Relaxed structures: amorphous SiO2/HfO2 with an oxide layer of 75% Na and 25% Ba

Each slab has the added oxide between SiO2 below and HfO2 above. Learned potentials melted, quenched and relaxed it. DFT then relaxed only its middle, for up to 12 steps.

A slab (Ba2Hf24Na6O101Si24), relaxed in r2SCAN:
157
Lattice="10.5 0 0 0 10.5 0 0 0 29" pbc="T T F"
O 8.038 7.598 5.483
O 9.515 9.741 5.506
O 1.297 8.131 5.569
O 1.598 0.231 5.733
O 1.614 5.299 5.686
O 8.597 4.931 5.869
O 2.584 2.646 5.983
O 6.602 9.758 5.962
Si 8.099 9.102 6.113
Si 0.568 9.525 6.066
O 4.185 0.449 6.444
Si 8.619 6.443 6.447
Si 1.216 6.733 6.409
O 0.085 3.268 6.481
Si 1.607 3.85 6.491
Si 2.69 1.112 6.566
O 10.165 6.702 6.849
Si 9.147 3.828 6.944
O 7.977 2.748 7.11
Si 5.559 10.349 7.102
O 2.138 6.81 7.745
O 8.351 9.051 7.725
O 0.426 9.484 7.693
O 6.371 1.012 7.849
O 7.773 6.522 7.82
O 2.039 4.202 8.009
O 2.243 1.185 8.135
O 9.152 0.88 8.31
Si 7.746 1.691 8.306
O 5.19 9.317 8.334
O 9.245 4.48 8.453
Si 9.56 9.828 8.48
Si 2.451 5.575 8.757
O 4.356 2.99 8.905
Si 8.066 5.465 9
O 4.051 5.562 9.003
O 6.657 4.666 9.08
Si 3.334 1.76 9.332
Si 5.088 4.371 9.477
O 7.598 2.136 9.844
O 4.342 0.629 9.893
Si 5.118 9.685 9.903
O 9.462 9.443 10.037
O 1.707 5.721 10.219
O 8.488 6.138 10.371
O 6.694 9.61 10.382
O 2.326 2.225 10.547
Na 10.232 4.453 10.77
O 4.253 8.695 10.769
O 5.121 4.268 11.073
Si 8.149 9.5 11.066
Si 8.131 1.985 11.397
Na 0.62 0.738 11.646
O 9.525 2.643 11.711
Si 2.177 5.823 11.82
O 8.34 0.395 11.853
Si 7.992 6.586 11.906
O 8.487 8.209 11.998
Si 2.68 2.652 12.111
O 6.889 2.601 12.241
O 2.518 4.29 12.238
O 3.316 6.852 12.154
Si 3.499 8.519 12.238
O 4.242 2.223 12.347
Si 5.457 3.332 12.345
O 2.104 9.324 12.277
O 6.529 6.52 12.381
O 9.024 5.589 12.708
O 0.907 6.261 12.741
Na 0.203 8.561 13.069
O 1.813 1.982 13.241
O 4.445 8.902 13.464
O 5.306 4.096 13.733
Si 10.182 5.916 13.804
Na 3.379 0.326 13.873
Na 9.26 2.97 14.101
O 9.742 7.169 14.712
Ba 6.344 7.723 14.718
O 0.069 4.759 14.854
O 7.258 2.082 15.127
Ba 2.721 3.988 15.204
O 7.843 4.989 15.295
O 7.866 9.899 15.421
Hf 6.27 3.814 15.461
Si 7.844 0.863 16.019
O 4.944 5.361 16.14
O 4.738 2.508 16.197
O 9.339 1.42 16.432
Na 9.748 9.059 16.398
Hf 9.262 5.79 16.487
O 7.784 6.982 17.157
O 0.166 7.083 17.335
O 6.975 0.808 17.508
O 1.476 3.69 17.48
O 1.085 0.638 17.592
O 6.616 3.855 17.699
Hf 10.492 2.293 17.833
O 9.317 4.145 17.752
Hf 5.248 2.055 18.04
Hf 5.158 5.361 18.067
O 5.426 7.397 18.352
O 3.055 8.988 18.574
O 4.153 3.678 18.725
O 3.928 0.918 18.788
O 8.844 9.04 18.928
O 3.384 5.992 18.958
Hf 7.394 7.515 19.046
Hf 2.144 0.225 19.149
Hf 2.263 4.148 19.23
Hf 0.016 7.389 19.212
Hf 7.832 0.309 19.326
O 9.041 2.014 19.259
Hf 7.952 3.937 19.251
O 8.915 6.177 19.435
Hf 3.929 7.746 19.61
O 1.298 2.295 19.713
O 6.487 5.551 19.74
O 6.554 2.197 19.768
O 1.049 5.725 19.824
O 6.406 9.31 19.822
O 0.915 9.156 19.866
O 2.455 0.475 21.413
O 7.706 0.474 21.418
O 2.453 3.974 21.416
O 7.705 3.974 21.419
O 2.455 7.474 21.412
O 7.707 7.473 21.418
O 5.177 0.474 21.61
O 10.427 0.474 21.606
O 5.175 3.972 21.609
O 10.425 3.975 21.61
O 5.179 7.473 21.609
O 10.426 7.475 21.609
Hf 1.041 2.226 21.897
Hf 6.293 2.224 21.902
Hf 1.041 5.726 21.896
Hf 6.292 5.722 21.9
Hf 1.042 9.224 21.895
Hf 6.293 9.224 21.899
Hf 3.705 0.472 22.999
Hf 8.958 0.473 23.001
Hf 3.704 3.972 23
Hf 8.955 3.973 23.004
Hf 3.706 7.473 22.997
Hf 8.956 7.474 23.002
O 2.41 2.226 23.372
O 4.852 2.223 23.427
O 7.662 2.226 23.377
O 10.103 2.222 23.423
O 2.409 5.729 23.371
O 4.85 5.722 23.422
O 7.66 5.725 23.376
O 10.103 5.724 23.424
O 2.411 9.227 23.369
O 4.852 9.222 23.422
O 7.661 9.227 23.375
O 10.104 9.224 23.422

A slab (Ba2Hf24Na6O101Si24), relaxed in r2SCAN:
157
Lattice="10.5 0 0 0 10.5 0 0 0 29" pbc="T T F"
O 10.174 3.996 5.474
O 0.719 6.55 5.542
O 10.313 9.225 5.635
O 7.575 3.194 5.776
O 9.475 1.37 5.866
O 2.319 4.42 5.853
O 6.128 1.006 5.952
O 4.923 3.544 6.127
Si 0.816 5 6.107
Si 9.132 2.937 6.183
Si 0.765 8.012 6.246
O 2.261 8.677 6.306
O 4.152 6.164 6.395
Si 10.264 0.127 6.519
Si 6.217 2.586 6.453
O 5.412 8.695 6.529
Si 3.755 4.588 6.626
O 3.888 0.28 6.706
O 1.303 0.606 6.735
Si 5.433 10.312 6.847
Si 2.505 10.096 7.108
Si 4.936 7.294 7.271
O 0.504 5.069 7.705
O 6.242 6.45 7.719
O 9.269 3.171 7.787
O 0.287 7.834 7.79
O 9.679 10.195 7.982
O 6.409 2.52 8.079
O 8.171 8.088 8.14
O 3.454 4.271 8.189
O 6.099 10.469 8.329
Si 9.619 8.668 8.54
Si 9.75 4.507 8.572
O 4.032 7.667 8.576
O 8.523 5.543 8.698
Si 7.463 6.754 8.711
O 2.544 9.824 8.7
Si 6.594 1.3 9.14
Si 2.96 4.417 9.722
Si 3.466 8.754 9.654
O 8.047 1.096 9.884
O 1.986 3.112 10.054
O 10.056 4.265 10.126
O 9.767 8.423 10.12
O 2.267 5.72 10.23
O 6.762 6.961 10.204
O 5.562 1.693 10.308
O 4.979 9.114 10.31
O 4.334 4.126 10.58
O 10.449 1.851 10.886
O 2.526 8.546 10.896
Si 0.651 3.348 10.951
Si 6.089 8.221 11.068
Na 1.557 0.066 11.248
Si 9.035 1.133 11.19
Si 5.142 2.944 11.223
O 7.448 9.04 11.406
Si 9.041 8.718 11.565
O 6.463 3.663 11.892
Na 8.857 5.392 11.885
O 9.578 10.24 11.852
Ba 1.697 6.769 12.35
O 8.271 1.858 12.403
O 4.328 2.159 12.41
O 0.769 3.984 12.392
O 5.414 7.813 12.524
O 9.483 7.585 12.59
Si 7.335 2.976 13.067
O 5.657 10.315 13.294
O 1.793 0.268 13.466
Si 5.034 1.284 13.568
Si 5.224 8.807 13.83
Na 1.407 2.492 13.927
O 8.233 4.002 13.884
O 6.308 2.193 14.082
O 3.639 9.041 14.293
Na 10.444 9.924 14.688
Si 2.764 10.454 14.669
O 3.981 1.121 14.77
Na 9.568 6.658 15.033
O 6.009 8.217 15.088
O 10.211 1.593 15.393
Hf 9.194 3.22 15.572
O 0.09 4.565 15.601
O 0.989 7.887 15.595
Na 3.359 7.736 16.039
O 2.066 0.091 16.115
Ba 6.205 1.091 16.625
O 7.574 3.401 16.879
O 7.743 9.546 16.971
O 7.33 6.287 17.168
Hf 6.359 8.135 17.188
O 4.832 9.512 17.23
O 4.825 3.149 17.295
O 4.808 6.41 17.303
Hf 0.801 1.196 17.447
O 9.901 6.437 17.374
O 9.961 2.872 17.498
Hf 0.728 8.002 17.49
O 10.346 9.88 17.465
Hf 0.608 4.683 17.569
O 1.969 3.175 17.708
Hf 6.072 4.715 17.677
O 1.978 6.057 17.902
O 2.491 8.394 18.415
O 2.42 0.918 18.65
O 7.634 1.127 18.792
Hf 3.62 2.724 18.803
Hf 8.726 9.868 18.781
Hf 8.565 2.84 18.946
Hf 8.582 6.436 18.908
Hf 3.621 6.584 18.905
Hf 3.776 9.905 18.861
O 7.482 8.143 19.01
O 7.379 4.607 19.202
O 4.841 1.155 19.329
O 10.131 1.173 19.318
O 4.564 4.685 19.31
O 10.036 4.675 19.332
O 10.018 8.09 19.347
O 4.833 8.13 19.424
O 3.624 2.9 20.997
O 8.875 2.902 21.002
O 3.616 6.386 21
O 8.866 6.386 21.002
O 3.623 9.89 20.999
O 8.875 9.89 21
O 0.898 2.892 21.192
O 6.149 2.896 21.194
O 0.892 6.389 21.196
O 6.141 6.394 21.201
O 0.899 9.887 21.188
O 6.145 9.891 21.195
Hf 5.034 1.145 21.483
Hf 10.285 1.139 21.482
Hf 5.028 4.643 21.487
Hf 10.275 4.639 21.487
Hf 5.028 8.142 21.487
Hf 10.28 8.138 21.484
Hf 2.366 2.891 22.579
Hf 7.617 2.895 22.584
Hf 2.361 6.387 22.584
Hf 7.612 6.392 22.587
Hf 2.365 9.887 22.579
Hf 7.615 9.892 22.581
O 3.656 1.143 22.948
O 8.908 1.144 22.948
O 1.218 1.137 23.007
O 6.468 1.143 23.01
O 1.211 4.638 23.013
O 3.652 4.641 22.958
O 6.461 4.643 23.016
O 8.902 4.643 22.963
O 1.214 8.14 23.012
O 3.653 8.14 22.954
O 6.464 8.146 23.017
O 8.905 8.14 22.953

A slab (Ba2Hf24Na6O101Si24), relaxed in r2SCAN:
157
Lattice="10.5 0 0 0 10.5 0 0 0 29" pbc="T T F"
O 3.506 0.895 5.398
O 6.03 0.002 5.525
O 0.724 1.404 5.548
O 8.492 1.073 5.626
O 3.828 8.836 5.837
Si 4.524 10.298 6.061
Si 2.151 1.126 6.281
Si 9.848 1.529 6.405
O 1.508 7.546 6.398
Si 7.138 0.727 6.471
O 4.62 3.964 6.51
O 7.426 4.479 6.454
O 1.972 4.996 6.607
O 9.909 5.659 6.688
O 9.697 3.078 6.812
Si 2.565 8.672 6.881
O 6.497 2.115 7.041
O 1.912 10.171 7.003
Si 6.124 3.7 7.113
Si 0.924 6.165 7.072
O 2.488 2.455 7.177
Si 3.104 3.962 7.177
Si 8.919 4.444 7.16
O 4.598 0.019 7.699
O 9.974 0.565 7.718
O 7.571 10.186 7.654
O 3.237 8.404 8.355
Si 8.942 10.105 8.537
O 3.309 4.565 8.642
O 0.801 6.593 8.641
O 6.092 4.233 8.656
O 8.658 4.427 8.778
O 9.435 8.549 8.771
Si 4.135 9.627 8.984
Si 7.301 4.4 9.656
Si 10.362 7.544 9.652
O 3.082 10.388 9.927
O 5.439 9.462 10.002
O 8.965 0.072 10.066
O 2.628 2.463 10.116
Si 3.232 3.945 10.191
O 7.096 5.785 10.44
O 7.209 3.018 10.505
O 0.775 0.868 10.553
O 9.585 6.493 10.587
O 0.5 8.713 10.646
Si 2.367 1.026 10.822
O 4.696 3.794 10.904
Si 10.283 10.168 10.968
O 2.324 4.882 11.155
O 5.258 1.243 11.303
Na 10.315 3.074 11.261
Si 5.861 2.767 11.401
Si 8.252 6.256 11.513
Si 5.91 10.222 11.461
Ba 3.848 7.081 11.904
O 7.354 0.166 12.018
O 7.879 7.658 12.179
O 2.657 0.888 12.373
O 8.469 4.891 12.368
O 5.549 9.042 12.505
O 9.857 10.379 12.498
O 8.738 2.297 12.747
Si 1.818 4.86 12.844
O 6.327 3.205 12.887
Si 8.525 0.69 13.017
O 1.231 6.41 12.988
O 0.825 3.69 13.087
Si 7.901 3.639 13.306
O 5.808 6.559 13.254
Si 6.626 7.922 13.292
O 3.233 4.816 13.64
O 2.61 8.482 13.735
Na 4.374 2.565 14.021
Hf 2.557 10.452 14.178
Si 1.419 7.463 14.295
O 8.375 0.464 14.582
O 7.214 8.443 14.64
O 4.195 0.472 14.807
O 8.12 3.933 14.816
O 0.192 8.416 14.752
Na 10.241 3.015 15.102
O 0.966 0.641 15.168
O 1.961 6.546 15.497
Na 6.221 10.332 15.606
Hf 3.574 5.163 15.733
Hf 9.871 10.11 15.725
O 4.402 3.406 15.974
Ba 7.643 6.263 16.059
O 4.902 6.5 16.301
O 9.572 1.065 17.229
O 2.552 4.59 17.321
Na 1.095 7.804 17.337
O 9.682 8.975 17.297
O 6.352 1.341 17.41
O 3.019 9.026 17.442
O 9.531 3.932 17.475
O 6.167 9.045 17.501
O 6.444 3.901 17.644
Na 0.995 2.614 17.672
O 2.81 1.471 17.833
Hf 4.605 2.474 17.811
Hf 4.607 7.928 17.766
Hf 8.025 2.518 17.922
O 7.934 6.115 18.7
O 0.854 6.301 18.938
O 4.492 6.275 18.992
Hf 9.548 10.097 18.977
Hf 2.938 10.367 19.009
Hf 9.707 5.094 19.106
Hf 6.353 10.346 19.068
Hf 6.237 5.119 19.179
Hf 2.494 5.176 19.17
O 4.708 0.987 19.325
O 8.066 1.053 19.314
O 1.014 9.678 19.409
O 4.463 3.736 19.475
O 8.045 3.703 19.634
O 1.013 3.804 19.602
O 4.54 8.986 19.583
O 7.994 9.021 19.613
O 2.752 4.934 21.225
O 6.256 4.933 21.221
O 9.767 4.933 21.225
O 2.761 10.182 21.233
O 6.264 10.183 21.235
O 9.765 10.184 21.229
O 2.764 2.406 21.426
O 6.268 2.408 21.423
O 9.766 2.407 21.428
O 2.759 7.658 21.427
O 6.261 7.657 21.418
O 9.76 7.659 21.421
Hf 1.014 3.524 21.714
Hf 4.514 3.523 21.707
Hf 8.017 3.522 21.71
Hf 1.01 8.775 21.714
Hf 4.511 8.775 21.717
Hf 8.012 8.775 21.713
Hf 2.765 0.937 22.817
Hf 6.266 0.94 22.817
Hf 9.766 0.936 22.817
Hf 2.757 6.185 22.811
Hf 6.259 6.187 22.806
Hf 9.76 6.189 22.81
O 1.016 2.087 23.244
O 4.517 2.087 23.236
O 8.015 2.087 23.244
O 1.01 4.895 23.187
O 4.507 4.894 23.176
O 8.01 4.897 23.177
O 1.006 7.337 23.24
O 4.512 7.335 23.239
O 8.007 7.337 23.238
O 1.012 10.144 23.189
O 4.514 10.145 23.19
O 8.019 10.144 23.187

A slab (Ba2Hf24Na6O101Si24), relaxed in r2SCAN:
157
Lattice="10.5 0 0 0 10.5 0 0 0 29" pbc="T T F"
O 4.682 3.587 5.468
O 5.248 6.187 5.545
O 3.889 1.062 5.552
O 7.399 4.626 5.58
O 4.439 8.883 5.642
O 2.062 2.992 5.905
O 0.279 1.008 5.984
Si 5.783 4.693 5.963
Si 3.622 2.554 6.191
O 9.86 3.636 6.156
O 8.658 9.953 6.241
O 9.553 6.292 6.314
Si 5.192 7.603 6.34
Si 4.602 10.347 6.349
O 6.201 0.14 6.517
Si 0.587 2.57 6.477
Si 8.778 4.847 6.48
O 6.732 8.081 6.617
O 0.325 8.695 6.752
Si 10.162 10.208 6.782
Si 7.301 9.563 7.02
Si 10.303 7.266 7.405
O 5.727 4.439 7.556
O 4.367 7.405 7.71
O 3.867 2.398 7.811
O 4.069 10.345 7.895
O 8.222 4.952 8.027
O 1.017 6.368 8.021
O 0.714 2.523 8.092
O 10.142 0.188 8.336
O 9.318 7.638 8.65
O 7.586 9.566 8.622
Si 6.739 4.906 8.713
Si 4.22 1.172 8.836
Si 10.347 1.604 9.103
O 8.852 2.273 9.057
Si 4.479 6.776 9.184
O 3.244 5.729 9.363
O 5.969 6.169 9.37
Si 1.627 5.907 9.466
Si 8.479 8.642 9.614
O 5.605 1.15 9.722
O 3.104 1.198 10.036
O 6.913 3.897 9.953
O 1.042 4.511 10.024
O 4.204 7.976 10.195
Si 8.17 2.965 10.334
O 0.44 1.977 10.547
O 9.393 9.57 10.55
O 1.193 7.023 10.561
O 7.614 7.779 10.705
O 1.407 10.002 10.944
Si 0.395 3.526 11.121
O 9.261 3.878 11.173
Si 6.19 1.006 11.278
O 7.647 1.794 11.281
Si 2.673 0.413 11.4
O 6.659 9.985 11.648
Si 10.484 9.799 11.71
Si 4.059 8.316 11.755
O 3.891 9.904 11.831
Si 6.949 8.455 12.089
Na 9.008 6.332 12.228
Si 1.283 7.238 12.178
O 5.442 7.816 12.435
O 5.426 1.707 12.476
O 2.841 7.56 12.503
O 1.056 3.484 12.558
O 0.232 8.422 12.558
O 10.035 0.489 12.658
O 2.332 1.146 12.788
O 0.683 5.996 12.971
O 7.811 7.994 13.324
Na 7.73 2.52 13.399
Hf 0.616 1.685 13.885
O 9.777 3.111 14.365
Hf 1.165 4.647 14.454
Ba 4.25 1.697 14.604
Ba 5.953 6.229 14.833
O 1.976 2.855 14.949
O 2.67 5.84 15.038
O 7.11 3.906 15.095
Na 9.205 8.529 15.186
O 0.033 0.395 15.331
O 10.29 5.192 15.825
O 3.11 9.05 15.769
Hf 8.789 3.818 16.061
O 7.76 7.021 16.271
Hf 2.399 7.205 16.492
O 0.559 7.723 16.585
Si 10.125 0.708 16.853
O 9.422 2.158 17.018
O 4.647 0.662 17.382
Hf 3.022 10.018 17.427
O 9.094 10.145 17.487
O 1.199 0.58 17.584
O 5.348 5.876 17.604
O 1.721 5.62 17.667
O 8.583 4.977 17.804
Hf 10.176 6.248 17.751
Hf 7.189 6.72 18.101
O 2.945 8.28 18.271
O 6.09 3.026 18.702
O 9.123 7.688 18.779
O 6.687 8.534 18.76
O 0.536 3.042 19.116
Hf 5.105 1.429 19.167
O 3.413 3.085 19.2
Hf 5.07 4.665 19.202
Hf 8.328 9.532 19.237
Hf 1.819 4.557 19.35
Na 8.535 3.237 19.429
Hf 1.387 1.387 19.471
O 3.243 0.433 19.701
O 0.191 5.758 19.732
Na 4.691 8.041 19.744
O 6.818 0.497 19.806
Na 1.188 8.076 19.788
O 10.289 0.312 19.885
O 3.414 5.723 19.904
O 6.672 5.651 19.872
O 1.567 4.271 21.495
O 5.066 4.271 21.494
O 8.561 4.273 21.497
O 1.577 9.521 21.491
O 5.078 9.521 21.496
O 8.572 9.523 21.492
O 5.071 1.549 21.692
O 1.569 1.551 21.685
O 8.57 1.553 21.689
O 1.571 6.8 21.689
O 5.073 6.8 21.691
O 8.572 6.801 21.69
Hf 3.32 0.437 21.975
Hf 6.821 0.436 21.978
Hf 10.319 0.438 21.971
Hf 3.321 5.687 21.976
Hf 6.82 5.686 21.979
Hf 10.32 5.687 21.978
Hf 1.567 3.022 23.078
Hf 5.067 3.024 23.08
Hf 8.567 3.023 23.082
Hf 1.574 8.275 23.077
Hf 5.075 8.274 23.081
Hf 8.574 8.274 23.078
O 10.323 9.57 23.444
O 3.315 1.879 23.501
O 6.819 1.876 23.506
O 10.319 1.875 23.502
O 3.316 4.322 23.452
O 6.81 4.319 23.455
O 10.312 4.318 23.451
O 3.322 7.13 23.501
O 6.824 7.126 23.506
O 10.324 7.128 23.505
O 3.325 9.572 23.452
O 6.826 9.57 23.454

A slab (Ba2Hf24Na6O101Si24), relaxed in r2SCAN:
157
Lattice="10.5 0 0 0 10.5 0 0 0 29" pbc="T T F"
O 6.951 3.549 5.439
O 6.337 0.711 5.509
O 4.456 2.57 5.81
O 8.089 6.135 5.765
O 9.718 8.455 5.822
Si 6.037 2.273 5.95
O 7.079 8.586 5.991
O 1.895 8.942 5.973
O 0.237 0.528 6.116
O 2.039 2.406 6.446
Si 7.242 4.876 6.411
Si 8.378 7.651 6.357
Si 0.393 9.435 6.415
Si 6.135 9.835 6.43
O 3.613 6.975 6.5
O 4.548 9.423 6.48
O 5.799 5.492 6.805
Si 3.227 8.515 6.828
O 9.952 2.892 6.937
Si 0.662 1.818 7.022
Si 3.451 2.865 7.065
O 3.433 4.455 7.347
Si 4.321 5.8 7.371
O 6.229 2.314 7.548
O 8.01 4.345 7.756
O 8.595 7.397 7.944
O 6.647 10.227 7.928
O 0.296 9.447 8.028
Si 8.977 3.139 8.22
O 2.76 8.645 8.402
Si 6.831 1.205 8.549
O 3.767 2.085 8.483
O 0.946 1.65 8.633
O 8.358 1.677 8.651
O 4.397 6.359 8.867
Si 1.286 8.733 9.089
O 0.512 7.299 9.266
Si 9.369 7.458 9.415
O 9.78 3.422 9.586
O 5.951 1.292 9.892
Na 5.072 9.187 9.912
Si 4.34 1.796 9.973
Si 0.294 2.197 10.036
O 9.175 8.933 10.164
O 2.407 5.338 10.291
O 8.869 6.239 10.331
Si 3.787 6.181 10.383
O 1.233 9.573 10.431
O 3.622 0.563 10.71
O 10.04 0.982 10.815
O 4.381 3.124 10.814
O 1.334 2.976 10.974
O 3.627 7.673 11.001
Si 10.243 9.866 11.042
O 4.811 5.463 11.396
Si 1.645 4.506 11.481
Si 9.233 5.785 11.892
Na 7.137 3.059 11.971
O 0.352 5.336 11.952
Si 4.356 4.05 12.175
O 5.066 9.469 12.17
Si 3.868 0.159 12.341
O 8.388 4.632 12.541
Si 3.906 8.3 12.522
O 2.784 4.264 12.628
O 10.236 9.474 12.569
O 8.976 7.175 12.721
O 2.774 9.481 12.745
O 5.452 3.723 13.249
O 4.076 1.364 13.284
Si 9.713 8.329 13.647
O 4.15 7.362 13.732
Ba 6.253 5.887 14.425
O 8.603 9.225 14.436
O 0.281 7.59 14.538
Na 2.519 2.152 14.859
Na 2.119 8.65 14.924
Na 5.909 2.044 14.966
Ba 9.958 5.127 15.314
O 7.207 3.889 15.704
O 2.524 0.132 15.8
O 1.397 3.824 15.854
Si 7.899 9.226 15.896
Na 4.627 9.708 15.928
O 6.817 10.454 15.923
O 7.387 7.664 16.086
O 8.747 9.602 17.247
O 3.107 2.22 17.55
O 3.461 8.558 17.474
Hf 1.985 0.338 17.591
O 5.75 1.973 17.563
Hf 6.901 3.761 17.6
O 5.721 5.576 17.576
O 0.487 5.82 17.628
O 0.578 1.863 17.659
Hf 1.804 3.776 17.733
O 3.008 5.531 17.695
O 0.86 9.019 17.733
O 6.151 9.013 18.018
Hf 7.118 0.44 18.073
O 8.26 2.313 18.111
O 8.256 5.23 18.105
Hf 7.015 7.094 18.057
Hf 2.019 7.283 18.127
O 3.403 0.203 19.097
Hf 9.873 9.143 19.117
Hf 9.875 1.879 19.23
Hf 4.399 2.07 19.161
Hf 4.386 5.439 19.239
Hf 9.835 5.731 19.219
O 8.645 7.489 19.163
Hf 4.514 8.971 19.21
O 8.599 0.216 19.475
O 0.277 3.82 19.498
O 3.24 3.766 19.515
O 5.828 3.787 19.586
O 0.631 0.272 19.701
O 5.842 0.401 19.688
O 5.829 7.153 19.701
O 0.615 7.339 19.714
O 3.309 7.256 19.651
O 4.674 2.043 21.344
O 9.926 2.043 21.337
O 4.675 5.543 21.345
O 9.926 5.543 21.339
O 4.676 9.042 21.344
O 9.926 9.042 21.339
O 1.953 2.038 21.539
O 7.201 2.038 21.54
O 1.953 5.538 21.538
O 7.202 5.539 21.539
O 1.954 9.038 21.536
O 7.204 9.037 21.54
Hf 0.841 0.288 21.823
Hf 6.09 0.287 21.828
Hf 0.841 3.788 21.822
Hf 6.089 3.788 21.828
Hf 0.84 7.288 21.822
Hf 6.089 7.288 21.828
Hf 3.426 2.037 22.929
Hf 8.678 2.037 22.923
Hf 3.425 5.537 22.928
Hf 8.677 5.538 22.924
Hf 3.425 9.036 22.927
Hf 8.678 9.036 22.926
O 4.721 0.29 23.3
O 9.973 0.291 23.296
O 4.721 3.79 23.302
O 9.973 3.789 23.294
O 2.28 7.287 23.349
O 4.721 7.291 23.302
O 9.973 7.29 23.296
O 2.281 0.287 23.351
O 7.533 0.287 23.351
O 2.28 3.789 23.35
O 7.533 3.788 23.35
O 7.532 7.287 23.353

A slab (Ba2Hf24Na6O101Si24), relaxed in r2SCAN:
157
Lattice="10.5 0 0 0 10.5 0 0 0 29" pbc="T T F"
O 7.549 8.555 5.453
O 9.002 6.321 5.634
O 10.416 8.448 5.589
O 5.518 10.246 5.797
O 6.22 2.295 5.984
Si 8.935 7.883 5.994
O 3.552 1.296 6.094
O 8.865 1.651 6.177
O 2.024 6.709 6.246
O 2.268 9.375 6.206
O 0.997 1.225 6.323
O 8.237 4.099 6.444
O 0.493 4.634 6.392
Si 5.123 1.172 6.474
Si 1.264 8.144 6.493
Si 6.49 9.203 6.531
Si 2.34 0.419 6.728
Si 7.66 2.62 6.696
Si 9.44 5.14 6.662
Si 10.136 1.412 7.147
Si 1.809 5.321 7.113
O 3.163 4.462 7.415
O 5.609 8.139 7.387
O 8.773 8.165 7.602
O 7.305 10.165 7.58
O 9.89 0.076 8.026
O 0.75 8.021 8.042
O 5.156 1.197 8.112
O 9.471 5.821 8.14
O 10.246 2.674 8.176
O 2.434 0.303 8.338
O 7.465 2.416 8.3
Si 8.641 9.618 8.304
O 1.423 5.681 8.666
O 5.323 3.706 8.812
Si 4.047 4.688 8.807
O 4.529 6.225 8.818
Si 0.167 6.698 8.838
Si 5.025 7.752 8.863
Si 6.013 2.256 9.009
O 3.753 8.69 9.279
Si 2.825 9.973 9.656
Si 10.441 2.61 9.863
O 6.249 7.718 9.926
O 8.907 9.489 9.895
O 1.538 2.654 10.091
O 3.259 4.573 10.204
O 10.273 7.171 10.296
O 1.343 9.679 10.29
O 5.984 1.739 10.528
O 9.643 3.86 10.523
O 10.023 1.161 10.658
Si 10.297 10.02 10.66
O 3.718 0.215 10.758
O 7.581 5.479 10.956
Si 2.493 3.485 11.133
Si 6.754 6.878 11.25
Si 4.71 1.277 11.514
O 3.7 2.536 11.707
Si 8.841 4.713 11.72
Si 9.49 7.548 11.695
O 7.92 7.853 11.845
Na 2.159 6.257 11.925
O 10.126 9.057 12.019
O 5.543 6.685 12.241
O 1.696 4.101 12.34
O 9.717 6.057 12.39
O 5.33 0.694 12.826
O 8.511 3.726 12.908
Ba 7.901 1.167 13.128
O 3.295 7.323 13.436
Na 3.635 9.606 13.388
Na 2.46 2.46 13.637
Si 4.795 6.84 13.733
O 4.963 5.372 14.427
O 1.833 0.557 14.451
O 5.572 7.983 14.593
O 9.831 1.575 14.743
Ba 10.097 4.38 15.043
Si 0.387 0.442 15.189
O 10.261 9.415 15.184
O 3.763 2.488 15.374
Na 2.165 7.785 15.463
O 3.673 9.601 15.607
Hf 4.227 4.306 15.931
O 2.631 5.482 15.984
O 8.521 6.483 15.955
O 7.421 9.494 16.211
Hf 3.122 0.823 16.309
Hf 5.458 8.981 16.341
Hf 9.021 8.454 16.463
O 1.005 0.736 16.72
O 5.248 0.574 17.131
O 5.854 4.382 17.207
O 5.895 7.239 17.337
O 0.596 4.006 17.442
O 0.897 7.122 17.38
Na 7.252 2.26 17.579
Hf 7.467 5.86 17.563
O 3.402 3.754 17.871
Hf 1.972 5.394 17.889
O 9.794 9.454 18.041
O 8.412 4.228 18.099
O 4.106 8.923 18.148
O 2.849 0.753 18.396
O 8.605 7.286 18.427
O 9.39 1.682 18.584
Hf 0.655 0.528 18.728
Hf 4.688 0.314 19.035
Hf 10.039 3.533 19.042
Hf 4.92 4.119 19.073
O 3.629 5.97 19.055
Hf 4.968 7.477 19.142
Hf 10.476 7.643 19.07
Na 8.109 10.395 19.243
O 5.705 2.22 19.443
O 6.237 5.725 19.538
O 0.714 5.694 19.582
O 6.093 9.301 19.639
O 1.072 2.292 19.671
O 1.124 9.229 19.66
O 4.901 0.481 21.245
O 10.151 0.48 21.236
O 4.896 3.985 21.247
O 10.148 3.988 21.237
O 4.897 7.482 21.246
O 10.148 7.48 21.236
O 2.178 0.477 21.436
O 7.425 0.479 21.438
O 2.175 3.976 21.439
O 7.423 3.981 21.442
O 2.176 7.476 21.441
O 7.425 7.479 21.442
Hf 1.066 2.226 21.721
Hf 6.313 2.229 21.73
Hf 1.062 5.727 21.724
Hf 6.31 5.73 21.732
Hf 1.065 9.225 21.721
Hf 6.314 9.23 21.73
Hf 3.648 0.475 22.828
Hf 8.902 0.478 22.822
Hf 3.646 3.975 22.831
Hf 8.9 3.98 22.824
Hf 3.647 7.475 22.831
Hf 8.901 7.478 22.825
O 4.944 2.229 23.202
O 10.195 2.231 23.191
O 4.941 5.73 23.205
O 10.194 5.732 23.198
O 4.943 9.228 23.202
O 10.196 9.228 23.193
O 2.501 2.224 23.252
O 7.756 2.228 23.252
O 2.5 5.724 23.254
O 7.754 5.729 23.255
O 2.501 9.227 23.252
O 7.755 9.231 23.253
